Relaxed crystal structures

Cs3PdPb4 (Pmmn), relaxed in r2SCAN:
{"group": "Pmmn", "origin": 2, "cell": {"a": 7.762, "b": 14.475, "c": 6.393}, "sites": [["Cs", "2a", 0.25, 0.25, 0.0419], ["Cs", "4e", 0.25, 0.0127, 0.6584], ["Pd", "2b", 0.25, 0.75, 0.8169], ["Pb", "4e", 0.25, 0.6331, 0.1552], ["Pb", "4f", 0.5367, 0.25, 0.5322]]}

Zr4CoPd4Pb4 (P-43m), relaxed in r2SCAN:
{"group": "P-43m", "cell": {"a": 6.483}, "sites": [["Co", "1a", 0, 0, 0], ["Zr", "4e", 0.2498, 0.2498, 0.2498], ["Pb", "4e", 0.747, 0.747, 0.747], ["Pd", "1b", 0.5, 0.5, 0.5], ["Pd", "3d", 0.5, 0, 0]]}

Zr3VPd4Pb4 (P-43m), relaxed in r2SCAN:
{"group": "P-43m", "cell": {"a": 6.405}, "sites": [["V", "1a", 0, 0, 0], ["Zr", "3c", 0, 0.5, 0.5], ["Pd", "4e", 0.2479, 0.2479, 0.2479], ["Pb", "1b", 0.5, 0.5, 0.5], ["Pb", "3d", 0.5, 0, 0]]}

Zr4CoPd4Pb4 (P-42m), relaxed in r2SCAN:
{"group": "P-42m", "cell": {"a": 6.478, "c": 6.451}, "sites": [["Co", "1c", 0, 0, 0.5], ["Zr", "4n", 0.2482, 0.2482, 0.2599], ["Pb", "4n", 0.7495, 0.7495, 0.7413], ["Pd", "1a", 0, 0, 0], ["Pd", "1b", 0.5, 0.5, 0.5], ["Pd", "2e", 0.5, 0, 0]]}

Zr8CoPd8Pb7Bi (R3m), relaxed in r2SCAN:
{"group": "R3m", "cell": {"a": 9.139, "c": 22.441}, "sites": [["Co", "3a", 0, 0, 0.0021], ["Zr", "3a", 0, 0, 0.1262], ["Zr", "3a", 0, 0, 0.6236], ["Zr", "9b", 0.4977, 0.5023, 0.1246], ["Zr", "9b", 0.5014, 0.4986, 0.6256], ["Pd", "3a", 0, 0, 0.2505], ["Pd", "3a", 0, 0, 0.7497], ["Pd", "9b", 0.4999, 0.5001, 0.2496], ["Pd", "9b", 0.5001, 0.4999, 0.75], ["Pb", "3a", 0, 0, 0.375], ["Bi", "3a", 0, 0, 0.8733], ["Pb", "9b", 0.4978, 0.5022, 0.3754], ["Pb", "9b", 0.4996, 0.5004, 0.8748]]}

Zr10CoPd10Pb9Bi (Pmm2), relaxed in r2SCAN:
{"group": "Pmm2", "cell": {"a": 4.581, "b": 22.806, "c": 6.458}, "sites": [["Co", "1a", 0, 0, 0.0031], ["Pd", "1a", 0, 0, 0.4907], ["Pd", "2h", 0.5, 0.1014, -0.0004], ["Pd", "2g", 0, 0.203, 0.501], ["Pd", "2h", 0.5, 0.301, 0.0009], ["Pd", "2g", 0, 0.4006, 0.5017], ["Pd", "1d", 0.5, 0.5, 0.0016], ["Zr", "1c", 0.5, 0, 0.2487], ["Zr", "2g", 0, 0.1018, 0.7508], ["Zr", "2h", 0.5, 0.2015, 0.2494], ["Zr", "2g", 0, 0.3011, 0.7514], ["Zr", "2h", 0.5, 0.4006, 0.2515], ["Zr", "1b", 0, 0.5, 0.7519], ["Bi", "1c", 0.5, 0, 0.7418], ["Pb", "2g", 0, 0.1033, 0.2535], ["Pb", "2h", 0.5, 0.2016, 0.7489], ["Pb", "2g", 0, 0.3015, 0.249], ["Pb", "2h", 0.5, 0.4006, 0.75], ["Pb", "1b", 0, 0.5, 0.2503]]}

LiZr8CoPd8Pb8 (F-43m), relaxed in r2SCAN:
{"group": "F-43m", "cell": {"a": 12.97}, "sites": [["Co", "4a", 0, 0, 0], ["Li", "4b", 0.5, 0.5, 0.5], ["Pd", "4c", 0.25, 0.25, 0.25], ["Pd", "4d", 0.75, 0.75, 0.75], ["Pd", "24f", 0.2531, 0, 0], ["Zr", "16e", 0.1249, 0.1249, 0.1249], ["Zr", "16e", 0.6282, 0.6282, 0.6282], ["Pb", "16e", 0.3732, 0.3732, 0.3732], ["Pb", "16e", 0.8749, 0.8749, 0.8749]]}

Zr9CoPd9Pb8Bi (Imm2), relaxed in PBEsol:
{"group": "Imm2", "cell": {"a": 4.538, "b": 40.73, "c": 6.415}, "sites": [["Co", "2a", 0, 0, -0.0108], ["Pd", "2a", 0, 0, 0.4931], ["Pd", "4d", 0, 0.4436, 0.5016], ["Pd", "4d", 0, 0.1124, 0.5005], ["Pd", "4d", 0, 0.333, 0.5005], ["Pd", "4d", 0, 0.2224, 0.5013], ["Zr", "2b", 0, 0.5, 0.7489], ["Zr", "4d", 0, 0.0563, 0.7528], ["Zr", "4d", 0, 0.3883, 0.75], ["Zr", "4d", 0, 0.167, 0.7511], ["Zr", "4d", 0, 0.2777, 0.7513], ["Bi", "2b", 0, 0.5, 0.2453], ["Pb", "4d", 0, 0.0567, 0.2539], ["Pb", "4d", 0, 0.3882, 0.2491], ["Pb", "4d", 0, 0.1673, 0.2489], ["Pb", "4d", 0, 0.2776, 0.25]]}

Zr9CoPd9Pb8Bi (P31m), relaxed in r2SCAN:
{"group": "P31m", "cell": {"a": 7.909, "c": 11.212}, "sites": [["Co", "1a", 0, 0, 0.0045], ["Zr", "1a", 0, 0, 0.2531], ["Zr", "2b", "1/3", "2/3", 0.2508], ["Zr", "3c", 0.3363, 0, 0.5818], ["Zr", "3c", 0.6632, 0, 0.9175], ["Pd", "1a", 0, 0, 0.4998], ["Pd", "2b", "1/3", "2/3", 0.4999], ["Pd", "3c", 0.3299, 0, 0.8322], ["Pd", "3c", 0.6711, 0, 0.1679], ["Bi", "1a", 0, 0, 0.746], ["Pb", "2b", "1/3", "2/3", 0.7494], ["Pb", "3c", 0.3394, 0, 0.0848], ["Pb", "3c", 0.6665, 0, 0.417]]}

Zr7NbCoPd8Pb8 (R3m), relaxed in r2SCAN:
{"group": "R3m", "cell": {"a": 9.121, "c": 22.299}, "sites": [["Co", "3a", 0, 0, 0.0024], ["Nb", "3a", 0, 0, 0.1239], ["Zr", "3a", 0, 0, 0.6236], ["Zr", "9b", 0.4987, 0.5013, 0.1252], ["Zr", "9b", 0.5006, 0.4994, 0.6242], ["Pd", "3a", 0, 0, 0.2482], ["Pd", "3a", 0, 0, 0.75], ["Pd", "9b", 0.4996, 0.5004, 0.2498], ["Pd", "9b", 0.4982, 0.5018, 0.7499], ["Pb", "3a", 0, 0, 0.3746], ["Pb", "3a", 0, 0, 0.8738], ["Pb", "9b", 0.4976, 0.5024, 0.3757], ["Pb", "9b", 0.499, 0.501, 0.8742]]}

Zr8CoPd6Au2Pb8 (P-42m), relaxed in PBEsol:
{"group": "P-42m", "cell": {"a": 6.427, "c": 12.968}, "sites": [["Co", "1a", 0, 0, 0], ["Pd", "2e", 0.5, 0, 0], ["Au", "2g", 0, 0, 0.2539], ["Pd", "2h", 0.5, 0.5, 0.2539], ["Pd", "2f", 0.5, 0, 0.5], ["Zr", "4n", 0.2462, 0.2462, 0.1227], ["Zr", "4n", 0.2521, 0.2521, 0.6234], ["Pb", "4n", 0.7449, 0.7449, 0.3786], ["Pb", "4n", 0.7418, 0.7418, 0.8752]]}

LiZr8CoPd8Pb8 (P-42m), relaxed in r2SCAN:
{"group": "P-42m", "cell": {"a": 6.471, "c": 13.02}, "sites": [["Co", "1a", 0, 0, 0], ["Li", "1d", 0.5, 0.5, 0], ["Pd", "2e", 0.5, 0, 0], ["Pd", "2g", 0, 0, 0.2557], ["Pd", "2h", 0.5, 0.5, 0.253], ["Pd", "2f", 0.5, 0, 0.5], ["Zr", "4n", 0.2431, 0.2431, 0.1303], ["Zr", "4n", 0.2497, 0.2497, 0.6227], ["Pb", "4n", 0.7487, 0.7487, 0.3771], ["Pb", "4n", 0.7488, 0.7488, 0.8703]]}

Zr8CoPd8CuPb8 (P-42m), relaxed in r2SCAN:
{"group": "P-42m", "cell": {"a": 6.47, "c": 13.012}, "sites": [["Co", "1a", 0, 0, 0], ["Cu", "1d", 0.5, 0.5, 0], ["Pd", "2e", 0.5, 0, 0], ["Pd", "2g", 0, 0, 0.2545], ["Pd", "2h", 0.5, 0.5, 0.2569], ["Pd", "2f", 0.5, 0, 0.5], ["Zr", "4n", 0.2495, 0.2495, 0.1272], ["Zr", "4n", 0.2504, 0.2504, 0.6226], ["Pb", "4n", 0.7508, 0.7508, 0.3768], ["Pb", "4n", 0.7492, 0.7492, 0.8695]]}

LiZr10CoPd10Pb10 (C222), relaxed in PBEsol:
{"group": "C222", "cell": {"a": 6.402, "b": 32.313, "c": 6.403}, "sites": [["Co", "2a", 0, 0, 0], ["Li", "2c", 0.5, 0, 0.5], ["Pd", "2b", 0, 0.5, 0], ["Pd", "2d", 0, 0, 0.5], ["Pd", "4g", 0, 0.1036, 0], ["Pd", "4h", 0, 0.3991, 0.5], ["Pd", "4g", 0, 0.2993, 0], ["Pd", "4h", 0, 0.2007, 0.5], ["Zr", "8l", 0.2394, 0.052, 0.2394], ["Zr", "8l", 0.2503, 0.1514, 0.7497], ["Zr", "4k", 0.25, 0.25, 0.2502], ["Pb", "8l", 0.2501, 0.0521, 0.7499], ["Pb", "8l", 0.2523, 0.1514, 0.2523], ["Pb", "4k", 0.25, 0.25, 0.7503]]}

Zr8CoNi5Pd3Pb8 (R3m), relaxed in PBEsol:
{"group": "R3m", "cell": {"a": 8.859, "c": 21.687}, "sites": [["Co", "3a", 0, 0, -0.0037], ["Zr", "3a", 0, 0, 0.125], ["Zr", "3a", 0, 0, 0.6267], ["Zr", "9b", 0.4982, 0.5018, 0.1224], ["Zr", "9b", 0.5053, 0.4947, 0.6259], ["Ni", "3a", 0, 0, 0.25], ["Ni", "3a", 0, 0, 0.748], ["Pd", "9b", 0.5006, 0.4994, 0.2507], ["Ni", "9b", 0.5002, 0.4998, 0.7487], ["Pb", "3a", 0, 0, 0.3756], ["Pb", "3a", 0, 0, 0.8687], ["Pb", "9b", 0.4987, 0.5013, 0.3784], ["Pb", "9b", 0.4969, 0.5031, 0.8722]]}

Zr9CoPd8CuPb9 (I-4m2), relaxed in r2SCAN:
{"group": "I-4m2", "cell": {"a": 13.651, "c": 6.461}, "sites": [["Co", "2a", 0, 0, 0], ["Cu", "2b", 0, 0, 0.5], ["Pd", "8i", 0.3355, 0, 0.4994], ["Pd", "8g", 0.1654, 0.1654, 0], ["Zr", "2c", 0, 0.5, 0.25], ["Zr", "8i", 0.1665, 0, 0.7474], ["Zr", "8h", 0.3327, 0.8327, 0.25], ["Pb", "2d", 0, 0.5, 0.75], ["Pb", "8i", 0.1665, 0, 0.2594], ["Pb", "8h", 0.1667, 0.6667, 0.25]]}
